Relaxed surfaces of Pd6Ge2Te (P-62c)

Miller indices refer to the conventional cell with roughly a = 6.9 Å, c = 7.0 Å. A slab's termination, or an adsorbate's site, needn't be the most stable one. Unless it was free, the lattice is the bulk crystal's, which may come from another functional.

A (10-12) slab (12 Ge, 36 Pd and 6 Te atoms), relaxed in RPBE:
54
Lattice="7.0155 0 0 0 14.0979 0 0 0 23.446" pbc="T T F"
Te 0.447 11.579 7.596
Pd 1.89 1.072 7.734
Pd 1.355 4.058 7.868
Te 0.033 6.476 7.909
Pd 4.885 11.236 7.952
Pd 2.638 6.759 8.417
Ge 3.614 13.432 8.426
Pd 6.166 13.78 8.372
Ge 6.824 2.098 8.517
Ge 3.676 9.062 8.567
Pd 0.631 9.034 8.73
Pd 4.293 1.973 8.77
Ge 3.472 4.446 9.099
Pd 5.937 4.319 9.381
Pd 2.462 11.245 9.377
Pd 5.14 7.073 9.818
Pd 1.424 13.844 10.139
Pd 1.799 2.777 10.311
Pd 5.367 9.938 10.323
Pd 1.076 5.803 10.555
Pd 4.719 12.728 10.649
Pd 2.523 8.446 10.76
Pd 6.13 1.299 10.888
Ge 6.973 8.243 11.344
Te 3.488 0.992 11.457
Pd 4.304 3.625 11.723
Ge 6.894 3.625 11.723
Pd 0.811 10.674 11.723
Ge 3.388 10.674 11.723
Te 3.488 6.257 11.989
Ge 6.973 13.104 12.102
Pd 6.13 5.951 12.558
Pd 2.523 12.901 12.686
Pd 4.719 8.62 12.797
Pd 1.076 1.446 12.891
Pd 1.799 4.472 13.135
Pd 5.367 11.41 13.123
Pd 1.424 7.504 13.307
Pd 5.14 0.177 13.628
Pd 5.937 2.93 14.065
Pd 2.462 10.102 14.069
Ge 3.472 2.803 14.347
Pd 4.293 5.276 14.676
Pd 0.631 12.314 14.716
Ge 6.824 5.151 14.929
Ge 3.676 12.286 14.879
Pd 2.638 0.491 15.029
Ge 3.614 7.915 15.02
Pd 6.166 7.567 15.074
Te 0.033 0.773 15.537
Pd 4.885 10.112 15.494
Pd 1.355 3.192 15.578
Pd 1.89 6.177 15.712
Te 0.447 9.768 15.85

A (10-12) slab with H added as an adsorbate (12 Ge, 1 H, 36 Pd and 6 Te atoms), relaxed in RPBE with the first 33 atoms held:
55
Lattice="7.0155 0 0 0 14.0979 0 0 0 23.446" pbc="T T F"
Te 0.447 11.579 6.346
Pd 1.89 1.072 6.484
Pd 1.355 4.058 6.618
Te 0.033 6.476 6.659
Pd 4.885 11.236 6.702
Pd 6.166 13.78 7.122
Pd 2.638 6.759 7.167
Ge 3.614 13.432 7.176
Ge 6.824 2.098 7.267
Ge 3.676 9.062 7.317
Pd 4.293 1.973 7.52
Pd 0.631 9.034 7.48
Ge 3.472 4.446 7.849
Pd 5.937 4.319 8.131
Pd 2.462 11.245 8.127
Pd 5.14 7.073 8.568
Pd 1.424 13.844 8.889
Pd 1.799 2.777 9.061
Pd 5.367 9.938 9.073
Pd 1.076 5.803 9.305
Pd 4.719 12.728 9.399
Pd 2.523 8.446 9.51
Pd 6.13 1.299 9.638
Ge 6.973 8.243 10.094
Te 3.488 0.992 10.207
Pd 4.304 3.625 10.473
Ge 6.894 3.625 10.473
Pd 0.811 10.674 10.473
Ge 3.388 10.674 10.473
Te 3.488 6.257 10.739
Ge 6.973 13.104 10.852
Pd 6.13 5.951 11.308
Pd 2.523 12.901 11.436
Pd 4.716 8.626 11.543
Pd 1.109 1.454 11.643
Pd 1.799 4.453 11.831
Pd 5.358 11.422 11.865
Pd 1.438 7.552 12.059
Pd 5.178 0.219 12.412
Pd 6.063 2.983 12.833
Pd 2.471 10.173 12.825
Ge 3.586 2.678 12.986
Pd 0.581 12.388 13.457
Pd 4.256 5.153 13.58
Ge 6.811 5.185 13.743
Ge 3.616 7.951 13.749
Ge 3.744 12.328 13.651
Pd 2.659 0.485 13.796
Pd 6.174 7.59 13.817
Pd 4.891 10.129 14.245
Te 0.106 0.885 14.33
Pd 1.603 3.328 14.375
Pd 1.871 6.249 14.493
Te 0.449 9.815 14.583
H 2.801 4.766 14.83

A (10-12) slab with H added as an adsorbate (12 Ge, 1 H, 36 Pd and 6 Te atoms), relaxed in RPBE with the first 33 atoms held:
55
Lattice="7.0155 0 0 0 14.0979 0 0 0 23.446" pbc="T T F"
Te 0.447 11.579 6.346
Pd 1.89 1.072 6.484
Pd 1.355 4.058 6.618
Te 0.033 6.476 6.659
Pd 4.885 11.236 6.702
Pd 6.166 13.78 7.122
Pd 2.638 6.759 7.167
Ge 3.614 13.432 7.176
Ge 6.824 2.098 7.267
Ge 3.676 9.062 7.317
Pd 4.293 1.973 7.52
Pd 0.631 9.034 7.48
Ge 3.472 4.446 7.849
Pd 5.937 4.319 8.131
Pd 2.462 11.245 8.127
Pd 5.14 7.073 8.568
Pd 1.424 13.844 8.889
Pd 1.799 2.777 9.061
Pd 5.367 9.938 9.073
Pd 1.076 5.803 9.305
Pd 4.719 12.728 9.399
Pd 2.523 8.446 9.51
Pd 6.13 1.299 9.638
Ge 6.973 8.243 10.094
Te 3.488 0.992 10.207
Pd 4.304 3.625 10.473
Ge 6.894 3.625 10.473
Pd 0.811 10.674 10.473
Ge 3.388 10.674 10.473
Te 3.488 6.257 10.739
Ge 6.973 13.104 10.852
Pd 6.13 5.951 11.308
Pd 2.523 12.901 11.436
Pd 4.711 8.621 11.546
Pd 1.114 1.486 11.655
Pd 1.803 4.442 11.858
Pd 5.368 11.404 11.876
Pd 1.442 7.508 12.094
Pd 5.145 0.18 12.383
Pd 5.961 2.931 12.806
Pd 2.434 10.136 12.806
Ge 3.472 2.765 13.077
Pd 4.289 5.253 13.427
Pd 0.608 12.367 13.447
Ge 3.7 12.297 13.636
Ge 6.797 5.154 13.692
Ge 3.574 7.888 13.74
Pd 2.64 0.488 13.798
Pd 6.166 7.577 13.814
Pd 4.834 10.08 14.233
Te 0.042 0.825 14.305
Pd 1.399 3.25 14.429
Pd 1.889 6.095 14.498
Te 0.403 9.829 14.569
H 2.215 4.57 15.291
